Relaxed structures: R-3m Bi(0001) on I41/amd YSi2(101)

7 cells of Bi(0001) on 4 of YSi2(101), with [10-10] along [1-1-1]; the film is strained by −0.2% and −3.4% in the plane and +2.8% along its normal. The learned potential PET-MAD placed the film on the substrate, for up to three pairs of terminations. DFT then relaxed up to 6 Å on each side of the interface, with the rest of the substrate held and the rest of the film rigid, and the same atoms of each slab alone.

The interface (Bi42Si64Y32), relaxed in r2SCAN+rVV10:
138
Lattice="1.9764 7.5596 0 -13.8345 7.5596 0 0 0 40.32" pbc="T T F"
Si -7.904 5.507 6.908
Si -3.951 5.507 6.908
Si 0.002 5.507 6.908
Si -9.88 13.067 6.908
Si -9.878 6.709 7.266
Si -5.925 6.709 7.266
Si -1.973 6.709 7.266
Si -11.854 14.268 7.266
Si -0.008 1.476 7.776
Si -9.89 9.036 7.776
Si -5.937 9.036 7.776
Si -1.984 9.036 7.776
Y -5.933 3.71 8.432
Y -1.98 3.71 8.432
Y -11.862 11.269 8.432
Y -7.909 11.269 8.432
Y -11.858 7.286 9.488
Y -7.905 7.286 9.488
Y -3.953 7.286 9.488
Y 0 7.286 9.488
Si 0.001 1.96 10.06
Si -9.881 9.519 10.06
Si -5.929 9.519 10.06
Si -1.976 9.519 10.06
Si -3.953 4.26 10.695
Si 0 4.26 10.695
Si -9.882 11.82 10.695
Si -5.929 11.819 10.695
Si -9.882 5.49 11.011
Si -5.929 5.49 11.011
Si -1.976 5.49 11.011
Si -11.858 13.05 11.011
Si 0.003 0.228 11.666
Si -9.879 7.788 11.666
Si -5.926 7.788 11.666
Si -1.973 7.788 11.666
Y -1.976 2.584 12.295
Y -11.858 10.143 12.295
Y -7.905 10.143 12.295
Y -3.953 10.143 12.295
Y -7.905 6.105 13.249
Y -3.953 6.105 13.249
Y 0 6.105 13.249
Y -9.882 13.665 13.249
Si 0 0.91 13.89
Si -9.882 8.47 13.89
Si -5.929 8.47 13.89
Si -1.976 8.47 13.89
Si -3.953 3.223 14.516
Si 0 3.223 14.516
Si -9.882 10.783 14.516
Si -5.929 10.783 14.516
Si -5.929 4.432 14.844
Si -1.976 4.432 14.844
Si -11.858 11.991 14.844
Si -7.905 11.991 14.844
Si -9.882 6.745 15.47
Si -5.929 6.745 15.47
Si -1.976 6.745 15.47
Si -11.858 14.304 15.47
Y -7.9 9.168 16.146
Y -1.948 1.633 16.179
Y -11.843 9.178 16.163
Y -3.93 9.187 16.155
Y -7.906 5.027 17.015
Y -3.946 5.036 17.044
Y 0.006 5.035 17.049
Y -9.882 12.587 17.032
Si -9.88 7.44 17.678
Si -5.921 7.462 17.658
Si -1.962 7.48 17.667
Si -11.847 15.014 17.687
Si -3.903 2.186 18.427
Si -9.881 9.709 18.417
Si -5.903 9.727 18.38
Si 0.03 2.151 18.454
Si -5.896 3.377 18.735
Si -7.895 10.912 18.713
Si -1.929 3.401 18.791
Si -11.838 10.943 18.762
Si -9.88 5.659 19.224
Si -5.947 5.714 19.201
Si -1.935 5.739 19.23
Si -11.807 13.252 19.244
Y -7.879 7.913 19.84
Y -3.93 7.932 19.828
Y -11.787 7.882 19.904
Y 0.052 7.89 19.89
Y -3.955 4.275 20.755
Y -5.913 11.69 20.779
Y 0.025 4.241 20.946
Y -9.837 11.644 20.898
Si -9.68 6.278 21.434
Si -5.872 6.401 21.402
Si -2.003 6.407 21.439
Si -11.782 13.869 21.455
Bi -12.107 9.667 22.632
Bi -7.912 9.264 22.898
Bi -3.85 8.496 23.252
Bi 0.073 7.528 23.4
Bi -11.581 6.328 23.534
Bi -2.751 3.963 23.65
Bi -7.14 5.16 23.758
Bi 0.081 4.641 24.396
Bi -9.966 10.888 24.408
Bi -5.84 10.007 25.014
Bi -4.519 6.037 25.062
Bi -8.981 7.15 25.1
Bi -13.349 8.382 25.156
Bi -1.673 9.165 25.314
Bi -1.149 2.446 27.519
Bi -5.396 3.511 27.513
Bi -2.271 6.72 27.538
Bi -6.531 7.813 27.496
Bi -10.762 8.904 27.516
Bi -7.646 12.162 27.494
Bi -11.884 13.23 27.483
Bi -2.946 4.243 29.174
Bi -7.182 5.323 29.174
Bi -11.417 6.403 29.174
Bi 0.159 7.483 29.174
Bi -4.076 8.563 29.174
Bi -8.311 9.643 29.174
Bi -12.546 10.723 29.174
Bi -0.49 5.015 31.769
Bi -4.725 6.095 31.769
Bi -8.96 7.175 31.769
Bi -13.195 8.255 31.769
Bi -1.62 9.335 31.769
Bi -5.855 10.415 31.769
Bi -10.09 11.495 31.769
Bi -1.149 2.527 33.412
Bi -5.384 3.607 33.412
Bi -2.278 6.847 33.412
Bi -6.513 7.927 33.412
Bi -10.748 9.007 33.412
Bi -7.642 12.247 33.412
Bi -11.877 13.327 33.412

The strained slab of R-3m Bi(0001) alone (Bi42), relaxed in r2SCAN+rVV10:
42
Lattice="1.9764 7.5596 0 -13.8345 7.5596 0 0 0 24" pbc="T T F"
Bi -2.876 4.129 6.968
Bi -7.111 5.209 6.968
Bi -11.346 6.289 6.969
Bi 0.229 7.369 6.969
Bi -4.005 8.448 6.968
Bi -8.239 9.528 6.969
Bi -12.476 10.609 6.969
Bi -0.431 4.865 8.618
Bi -4.665 5.944 8.617
Bi -8.899 7.024 8.617
Bi -13.135 8.104 8.617
Bi -1.56 9.184 8.617
Bi -5.793 10.264 8.617
Bi -10.029 11.343 8.617
Bi -1.086 2.399 11.167
Bi -5.321 3.479 11.167
Bi -2.216 6.719 11.167
Bi -6.451 7.799 11.167
Bi -10.686 8.878 11.167
Bi -7.58 12.118 11.167
Bi -11.815 13.198 11.167
Bi -2.874 4.217 12.809
Bi -7.109 5.297 12.809
Bi -11.344 6.377 12.809
Bi 0.232 7.457 12.809
Bi -4.003 8.537 12.809
Bi -8.238 9.617 12.809
Bi -12.473 10.697 12.809
Bi -0.417 4.989 15.404
Bi -4.652 6.069 15.404
Bi -8.887 7.149 15.404
Bi -13.123 8.229 15.404
Bi -1.547 9.309 15.404
Bi -5.782 10.389 15.404
Bi -10.017 11.469 15.404
Bi -1.076 2.501 17.047
Bi -5.311 3.581 17.047
Bi -2.205 6.821 17.047
Bi -6.44 7.901 17.047
Bi -10.675 8.981 17.047
Bi -7.569 12.221 17.047
Bi -11.804 13.301 17.047

The interface (Bi42Si64Y32), relaxed in r2SCAN+rVV10:
138
Lattice="1.9764 7.5596 0 -13.8345 7.5596 0 0 0 40.32" pbc="T T F"
Y -11.862 7.302 7.071
Y -7.909 7.302 7.071
Y -3.956 7.302 7.071
Y -0.003 7.302 7.071
Si -0.006 1.853 7.323
Si -9.888 9.413 7.323
Si -5.935 9.413 7.323
Si -1.983 9.413 7.323
Si -3.953 4.227 7.795
Si 0 4.227 7.795
Si -9.882 11.787 7.795
Si -5.929 11.787 7.795
Si -9.88 5.453 8.284
Si -5.928 5.453 8.284
Si -1.975 5.453 8.284
Si -11.857 13.013 8.284
Si 0 0.242 9.066
Si -9.882 7.802 9.066
Si -5.929 7.802 9.066
Si -1.977 7.802 9.066
Y -1.978 2.624 9.59
Y -11.86 10.183 9.59
Y -7.907 10.183 9.59
Y -3.955 10.183 9.59
Y -7.906 6.079 10.598
Y -3.954 6.079 10.598
Y -0.001 6.079 10.598
Y -9.883 13.639 10.598
Si 0.002 0.936 11.26
Si -9.88 8.496 11.26
Si -5.927 8.496 11.26
Si -1.975 8.496 11.26
Si -3.953 3.223 11.84
Si 0 3.223 11.84
Si -9.882 10.783 11.84
Si -5.929 10.783 11.84
Si -5.929 4.432 12.167
Si -1.976 4.432 12.167
Si -11.858 11.991 12.167
Si -7.905 11.991 12.167
Si -9.882 6.745 12.793
Si -5.929 6.745 12.793
Si -1.976 6.745 12.793
Si -11.858 14.304 12.793
Y -1.976 1.55 13.434
Y -11.858 9.11 13.434
Y -7.905 9.11 13.434
Y -3.953 9.11 13.434
Y -7.905 5.072 14.388
Y -3.953 5.072 14.388
Y 0 5.072 14.388
Y -9.882 12.631 14.388
Si -9.882 7.436 15.028
Si -5.929 7.436 15.028
Si -1.976 7.436 15.028
Si -11.858 14.996 15.028
Si -3.953 2.19 15.655
Si 0 2.19 15.655
Si -9.882 9.749 15.655
Si -5.929 9.749 15.655
Si -5.92 3.372 16.021
Si -1.965 3.373 16.013
Si -11.849 10.945 16.027
Si -7.9 10.947 16.038
Si -9.864 5.692 16.606
Si -5.916 5.667 16.57
Si -1.952 5.666 16.555
Si -11.836 13.247 16.586
Y -7.895 8.05 17.238
Y -3.939 8.048 17.223
Y -11.834 8.07 17.23
Y 0.025 8.067 17.213
Y -3.942 3.971 18.198
Y 0.017 4.008 18.209
Y -5.936 11.542 18.238
Y -9.884 11.581 18.246
Si -5.932 6.314 18.804
Si -1.947 6.347 18.765
Si -9.885 6.373 18.847
Si -11.841 13.957 18.801
Si 0.054 1.159 19.461
Si -5.929 8.631 19.498
Si -9.864 8.685 19.513
Si -1.943 8.662 19.462
Si -1.938 2.334 20.055
Si -7.875 9.837 20.141
Si -3.937 9.821 20.051
Si -11.818 9.906 20.144
Si -5.871 4.613 20.497
Si -1.96 4.689 20.452
Si -7.928 12.248 20.535
Si -11.909 12.311 20.482
Y -3.899 6.818 20.808
Y 0.035 6.945 20.878
Y -7.84 6.754 20.962
Y -11.846 6.89 20.992
Bi -2.207 9.72 23.008
Bi -6.329 10.899 23.024
Bi 0.038 1.278 23.058
Bi -10.546 11.828 23.149
Bi -9.57 7.905 23.39
Bi -1.006 5.419 23.451
Bi -5.343 6.788 23.572
Bi -12.104 6.898 24.749
Bi -3.568 4.638 24.864
Bi -7.891 5.81 24.854
Bi -0.363 8.092 24.862
Bi 0.931 3.623 24.977
Bi -4.503 9.341 24.982
Bi -8.593 10.339 25
Bi -1.656 2.976 27.364
Bi -5.883 4.071 27.404
Bi 1.442 6.209 27.376
Bi -2.783 7.285 27.368
Bi -7.02 8.366 27.381
Bi -11.251 9.438 27.385
Bi -8.16 12.702 27.406
Bi 0.141 1.153 29.036
Bi -0.989 5.473 29.036
Bi -5.224 6.553 29.036
Bi -9.459 7.633 29.036
Bi -2.118 9.793 29.036
Bi -6.353 10.873 29.036
Bi -10.588 11.953 29.036
Bi 0.79 3.621 31.632
Bi -3.445 4.701 31.632
Bi -7.68 5.781 31.632
Bi -11.915 6.861 31.632
Bi -0.339 7.941 31.632
Bi -4.574 9.021 31.632
Bi -8.809 10.101 31.632
Bi -1.657 2.869 33.274
Bi -5.893 3.949 33.274
Bi 1.448 6.109 33.274
Bi -2.787 7.189 33.274
Bi -7.022 8.269 33.274
Bi -11.257 9.349 33.274
Bi -8.151 12.589 33.274

The interface (Bi42Si64Y32), relaxed in r2SCAN+rVV10:
138
Lattice="1.9764 7.5596 0 -13.8345 7.5596 0 0 0 40.32" pbc="T T F"
Si -0.001 1.361 6.772
Si -9.883 8.92 6.772
Si -5.93 8.92 6.772
Si -1.977 8.92 6.772
Y -5.932 3.437 7.477
Y -1.979 3.437 7.477
Y -11.861 10.996 7.477
Y -7.908 10.996 7.477
Y -11.86 7.306 8.347
Y -7.907 7.306 8.347
Y -3.954 7.306 8.347
Y -0.002 7.306 8.347
Si -0.002 1.951 9.01
Si -9.884 9.51 9.01
Si -5.931 9.51 9.01
Si -1.978 9.51 9.01
Si -3.953 4.281 9.543
Si 0 4.281 9.543
Si -9.882 11.841 9.543
Si -5.929 11.841 9.543
Si -9.881 5.503 9.822
Si -5.928 5.503 9.822
Si -1.975 5.503 9.822
Si -11.857 13.062 9.822
Si 0 0.205 10.548
Si -9.882 7.764 10.548
Si -5.929 7.764 10.548
Si -1.976 7.764 10.548
Y -1.978 2.624 11.193
Y -11.86 10.184 11.193
Y -7.907 10.184 11.193
Y -3.954 10.184 11.193
Y -7.905 6.105 12.106
Y -3.953 6.105 12.106
Y 0 6.105 12.106
Y -9.882 13.665 12.106
Si 0 0.91 12.747
Si -9.882 8.47 12.747
Si -5.929 8.47 12.747
Si -1.976 8.47 12.747
Si -3.953 3.223 13.373
Si 0 3.223 13.373
Si -9.882 10.783 13.373
Si -5.929 10.783 13.373
Si -5.929 4.432 13.701
Si -1.976 4.432 13.701
Si -11.858 11.991 13.701
Si -7.905 11.991 13.701
Si -9.882 6.745 14.327
Si -5.929 6.745 14.327
Si -1.976 6.745 14.327
Si -11.858 14.304 14.327
Y -1.976 1.55 14.968
Y -11.858 9.11 14.968
Y -7.905 9.11 14.968
Y -3.953 9.11 14.968
Y -7.905 5.072 15.922
Y -3.953 5.072 15.922
Y 0 5.072 15.922
Y -9.882 12.631 15.922
Si -1.981 7.45 16.538
Si -9.879 7.455 16.549
Si -5.936 7.469 16.543
Si -11.85 15.001 16.546
Si -3.957 2.192 17.211
Si 0.01 2.183 17.202
Si -9.869 9.746 17.232
Si -5.928 9.766 17.233
Si -5.908 3.411 17.578
Si -1.955 3.38 17.568
Si -11.835 10.935 17.605
Si -7.888 10.963 17.617
Si -9.865 5.719 18.145
Si -5.927 5.73 18.136
Si -1.98 5.701 18.114
Si -11.836 13.25 18.126
Y -11.838 7.903 18.699
Y -7.89 7.944 18.722
Y -3.929 7.938 18.686
Y 0.022 7.896 18.66
Y -3.942 4.014 19.747
Y -0.006 3.998 19.754
Y -9.868 11.589 19.83
Y -5.887 11.607 19.793
Si -1.964 6.179 20.44
Si -11.852 13.734 20.448
Si -9.851 6.209 20.463
Si -5.896 6.232 20.458
Si -0.004 0.899 20.9
Si -5.863 8.536 20.942
Si -1.935 8.465 20.918
Si -9.859 8.497 20.989
Si -1.936 2.162 21.202
Si -11.838 9.748 21.229
Si -7.821 9.803 21.283
Si -3.861 9.767 21.299
Bi -9.678 12.523 23.333
Bi -0.088 6.235 23.416
Bi -4.24 7.289 23.542
Bi -5.397 11.587 23.463
Bi -3.234 3.052 23.676
Bi -8.473 8.28 23.714
Bi -12.756 9.411 23.863
Bi -11.445 14.244 25.125
Bi -9.33 5.637 25.166
Bi -1.787 8.019 25.229
Bi -5.918 9.154 25.235
Bi -0.775 3.887 25.258
Bi -5.088 4.904 25.302
Bi -10.196 10.21 25.284
Bi -1.354 1.199 27.724
Bi -2.494 5.509 27.72
Bi -6.73 6.595 27.724
Bi -10.949 7.681 27.725
Bi -3.621 9.838 27.717
Bi -7.846 10.935 27.732
Bi -12.088 12.006 27.737
Bi -3.147 3.021 29.381
Bi -7.382 4.101 29.381
Bi -0.041 6.261 29.381
Bi -4.276 7.341 29.381
Bi -8.511 8.421 29.381
Bi -12.746 9.501 29.381
Bi -9.64 12.741 29.381
Bi -0.69 3.793 31.977
Bi -4.926 4.873 31.977
Bi -9.161 5.953 31.977
Bi -1.82 8.113 31.977
Bi -6.055 9.193 31.977
Bi -10.29 10.273 31.977
Bi -11.419 14.592 31.977
Bi -1.349 1.305 33.62
Bi -2.478 5.625 33.62
Bi -6.713 6.705 33.62
Bi -10.948 7.785 33.62
Bi -3.607 9.945 33.62
Bi -7.843 11.025 33.62
Bi -12.078 12.105 33.62
